Relaxed point defects in Zn3As4Mg9Te6 (P3m1)

Each is one defect in a periodic cell, named by the atoms that it adds and removes. Nearby atoms may have rearranged, and its site needn't be the most stable one. Unless it was free, the lattice is the bulk crystal's, which may come from another functional.

One Te vacancy (As28Mg63Te41Zn21), relaxed in r2SCAN+rVV10:
153
Lattice="-10.3542 -3.5868 0 8.2834 -7.1736 0 0 0 33.8891" pbc="T T T"
Zn -0.018 -9.565 0.831
Zn -2.079 -6.031 0.791
Zn 2.118 -5.976 0.825
Zn 6.219 -5.985 0.835
Zn -4.158 -2.416 0.814
Zn -6.209 -5.991 0.855
Zn -0.015 -2.433 0.855
As -0.009 -4.833 1.649
As -2.071 -8.388 1.738
As 2.062 -8.386 1.66
As -8.292 -4.79 1.69
As -4.119 -4.807 1.677
As -2.084 -1.206 1.694
As 4.177 -4.784 1.759
Mg -2.067 -3.622 3.25
Mg -4.14 -7.177 3.289
Mg 0.016 -7.175 3.262
Mg 4.151 -7.191 3.27
Mg -6.218 -3.582 3.255
Mg 2.077 -3.607 3.266
Mg 0.002 -0.024 3.273
Te 0.005 -9.573 4.992
Te -6.213 -5.976 4.993
Te -2.064 -5.99 4.998
Te 2.077 -5.991 4.99
Te 6.223 -5.995 5.008
Te -4.138 -2.408 4.978
Te 0.003 -2.415 4.977
Mg -4.137 -7.182 6.721
Mg 0.007 -7.185 6.719
Mg 4.152 -7.188 6.717
Mg -6.208 -3.591 6.715
Mg -2.067 -3.599 6.714
Mg 2.078 -3.595 6.717
Mg 0.009 -0.01 6.718
Te -2.062 -8.376 8.44
Te 2.08 -8.376 8.434
Te -8.278 -4.79 8.434
Te -4.136 -4.788 8.435
Te 0.008 -4.789 8.434
Te 4.148 -4.79 8.434
Te -2.062 -1.209 8.433
Mg -4.133 -7.178 10.165
Mg 0.009 -7.178 10.165
Mg 4.152 -7.18 10.164
Mg -10.344 -3.593 10.165
Mg -6.203 -3.591 10.164
Mg -2.062 -3.593 10.164
Mg 2.079 -3.592 10.164
Te 0.012 -9.568 11.878
Te -6.204 -5.98 11.876
Te -2.061 -5.98 11.878
Te 2.082 -5.981 11.877
Te 6.222 -5.982 11.875
Te -4.131 -2.394 11.878
Te 0.01 -2.394 11.878
Mg -4.131 -7.175 13.622
Mg 0.013 -7.173 13.624
Mg 4.154 -7.174 13.624
Mg -10.343 -3.588 13.624
Mg -6.201 -3.587 13.625
Mg -2.058 -3.587 13.625
Mg 2.082 -3.587 13.625
As -2.058 -8.369 15.144
As -4.131 -4.781 15.149
As 4.156 -4.779 15.147
As 2.086 -8.367 15.15
As -8.272 -4.78 15.153
As 0.014 -4.781 15.152
As -2.058 -1.195 15.151
Mg 0.014 -9.56 16.067
Mg -6.202 -5.976 16.07
Mg -2.059 -5.977 16.066
Mg 2.086 -5.975 16.07
Mg 6.226 -5.976 16.067
Mg -4.128 -2.391 16.071
Mg 0.012 -2.39 16.073
Zn -2.057 -8.365 17.813
Zn 2.086 -8.363 17.82
Zn -8.271 -4.778 17.823
Zn -4.128 -4.78 17.818
Zn 0.014 -4.78 17.826
Zn 4.159 -4.78 17.818
Zn -2.056 -1.189 17.822
As 0.014 -9.559 18.707
As -6.198 -5.975 18.712
As -2.061 -5.977 18.705
As 2.091 -5.973 18.711
As 6.229 -5.972 18.709
As -4.127 -2.387 18.713
As 0.012 -2.386 18.715
Mg -2.054 -10.747 20.313
Mg -4.122 -7.166 20.306
Mg 0.006 -7.183 20.283
Mg 4.165 -7.159 20.298
Mg -6.191 -3.586 20.298
Mg -2.064 -3.573 20.297
Mg 2.093 -3.569 20.296
Te -2.06 -8.366 22.035
Te 2.086 -8.361 22.021
Te -4.111 -4.772 22.03
Te 0.011 -4.798 21.977
Te 4.163 -4.771 22.038
Te -8.27 -4.749 22.019
Te -2.049 -1.166 22.033
Mg 0.015 -7.164 23.728
Mg 4.173 -7.172 23.738
Mg -6.178 -3.557 23.731
Mg -2.006 -3.572 23.741
Mg 2.026 -3.552 23.713
Mg -2.06 -10.735 23.83
Mg -4.129 -7.171 23.754
Te -6.236 -5.926 25.427
Te 2.123 -5.935 25.421
Te 0.012 -2.364 25.407
Te -0.011 -9.522 25.505
Te -2.057 -5.97 25.49
Te -4.111 -2.373 25.458
Te 6.28 -5.922 25.573
Mg -4.214 -7.066 27.12
Mg 0.098 -7.099 27.072
Mg 4.132 -7.173 27.175
Mg -6.2 -3.56 27.18
Mg -1.973 -3.509 27.165
Mg 2.004 -3.528 27.151
Mg -1.998 -9.922 27.691
Te 2.007 -8.374 28.893
Te -8.332 -4.751 28.885
Te -4.104 -4.791 28.883
Te -0.029 -4.848 28.898
Te 4.159 -4.753 28.864
Te -2.045 -1.106 28.886
Mg -0.809 -7.734 30.05
Mg 4.097 -7.194 30.615
Mg -6.238 -3.632 30.61
Mg 2.044 -3.636 30.629
Mg -2.069 -3.55 30.608
Mg -4.278 -7.155 30.694
Mg -0.028 -0.13 30.753
As -0.044 -9.573 32.121
As -2.09 -6.064 32.066
As -4.161 -2.427 32.149
As -6.258 -5.99 32.196
As 2.116 -5.984 32.165
As 6.214 -5.98 32.152
As -0.032 -2.459 32.2
Zn 2.03 -8.359 32.965
Zn -0.003 -4.915 32.954
Zn -8.331 -4.774 33.029
Zn -4.132 -4.831 32.999
Zn -2.108 -1.216 33.036
Zn -2.083 -8.394 33.085
Zn 4.111 -4.81 33.089
